Relaxed structures from a DFT study of interstitial B in SiO2 (P3221)

They can include metastable forms, forms that only their symmetry keeps from distorting, and reference structures, such as a clean host or a free molecule. Many lattices were held, and may come from another functional. Learned potentials proposed many of the starting structures, and made any amorphous part.

A supercell with the defect (1 B, 96 O and 48 Si atoms, charge +2, net moment 1 μB), relaxed in HSE06:
145
Lattice="-12.2981 4.2602 0 -2.4596 -12.7805 0 7.3788 4.2602 10.8321" pbc="T T T"
Si -6 -2.043 0.001
Si -8.522 2.211 0.03
Si -8.425 -6.381 0.07
Si -3.497 -6.318 0.064
Si -11.041 -2.1 0.066
O -9.506 -2.031 0.474
O -11.961 2.382 0.546
O -4.652 -10.258 0.636
O -6.968 -6.084 0.643
O -11.834 -6.001 0.592
O -2.078 -5.964 0.731
O -4.558 -1.774 0.655
O -7.075 2.499 0.658
O -2.146 -10.573 0.991
O -4.525 -6.797 1.2
O -2.108 -2.596 1.153
O -7.031 -2.511 1.156
O -4.628 1.726 1.159
O -9.535 1.752 1.202
O -9.442 -6.764 1.253
O -11.971 -2.471 1.294
Si -8.502 -2.301 1.748
Si -3.585 -10.648 1.756
Si -5.98 -6.545 1.84
Si -3.538 -2.255 1.806
Si -11.011 2.015 1.796
Si -6.068 2.001 1.816
Si -10.907 -6.488 1.857
Si -1.139 -6.461 1.942
O -11.531 -7.834 2.45
O -1.46 0.683 2.38
O -6.536 -7.906 2.48
O -1.639 -7.866 2.529
O -8.986 -3.641 2.483
O -4.074 -3.595 2.515
O -6.602 0.637 2.48
O 0.746 -3.556 2.558
O -8.564 -1.066 2.78
O 1.287 -1.016 2.837
O -3.387 -1.072 2.888
O -5.986 3.141 2.949
O -3.556 -9.586 2.959
O -5.931 -5.392 2.96
O -10.904 -5.324 2.964
O -1.071 -5.354 3.093
Si -7.639 0.018 3.542
Si -2.46 0.082 3.51
Si -7.527 -8.499 3.607
Si -9.947 -4.212 3.649
Si -5.038 -4.235 3.629
Si -10.071 4.325 3.561
Si -2.631 -8.471 3.654
Si -0.155 -4.194 3.735
O -3.415 1.237 4.103
O -8.477 -7.349 4.212
O -3.578 -7.31 4.233
O -6.011 -3.102 4.232
O -8.585 1.153 4.183
O 1.3 1.225 4.179
O -10.83 -3.029 4.285
O -1.144 -3.11 4.416
O -6.794 -0.668 4.739
O -1.599 -0.528 4.735
O -9.21 3.651 4.735
O -9.052 -4.866 4.812
O -4.154 -4.823 4.847
O -4.166 3.669 4.798
O -1.756 -9.104 4.851
O 0.809 -4.817 4.866
Si -8.631 2.281 5.337
Si -3.638 2.251 5.333
Si -8.555 -6.274 5.413
Si -3.63 -6.232 5.43
Si -6.196 -2.004 5.382
Si 1.246 2.266 5.412
Si 1.318 -6.216 5.484
Si -1.175 -1.891 5.466
O -7.143 2.593 5.881
O -7.099 -6.063 6.064
O -2.169 -6.015 6.058
O -4.77 -1.661 6.102
O 0.266 -1.7 6.133
O -2.253 2.486 6.118
O 2.704 2.451 6.057
O -9.57 -1.693 6.23
O -4.728 1.63 6.364
O 0.233 1.71 6.55
O -7.115 5.986 6.548
O -4.618 -6.773 6.583
O 0.279 -6.789 6.573
O -7.129 -2.581 6.559
O 2.735 -2.495 6.555
O -2.241 -2.19 6.681
Si -6.16 2 7.001
Si -6.081 -6.552 7.205
Si -1.176 -6.546 7.211
Si 1.292 -2.276 7.235
Si -3.746 -2.199 7.19
Si 3.726 1.944 7.198
Si -1.186 2.032 7.216
Si -8.544 -2.344 7.284
O -6.896 0.653 7.555
O 0.756 -3.667 7.846
O 3.236 0.546 7.831
O 3.212 -7.987 7.87
O -1.703 -7.92 7.857
O -4.145 -3.556 7.913
O -1.74 0.662 7.932
O -4.114 4.845 7.864
O -5.999 3.029 8.231
O -6.002 -5.405 8.345
O -1.121 -5.425 8.37
O 1.378 -1.21 8.439
O 3.784 3.047 8.375
O -1.089 3.1 8.402
O 4.01 -5.59 8.549
O -3.757 -0.999 8.484
Si -7.452 -0.021 8.881
Si -5.08 4.147 8.937
Si 2.285 -8.625 9.03
Si -5.052 -4.322 9.028
Si -0.151 -4.321 9.01
Si 2.366 -0.086 9.03
B -4.781 0.002 9.048
Si -0.124 4.224 9.043
Si -2.455 -0.081 9.104
O 1.391 -7.477 9.71
O -5.972 -3.188 9.732
O -1.078 -3.203 9.722
O -5.968 -0.578 9.711
O 1.465 1.039 9.737
O -6.009 5.22 9.675
O -1.072 5.316 9.743
O 4.115 -3.322 9.896
O -3.735 0.754 9.858
O -4.135 3.385 10.023
O 0.802 -4.955 10.134
O 3.363 -0.775 10.097
O 5.715 3.497 10.133
O 0.848 3.569 10.145
O -4.103 -4.946 10.154
O -1.566 -0.739 10.198
Si 1.291 -6.321 10.825
Si -5.889 -1.992 10.775
Si 6.241 2.13 10.789
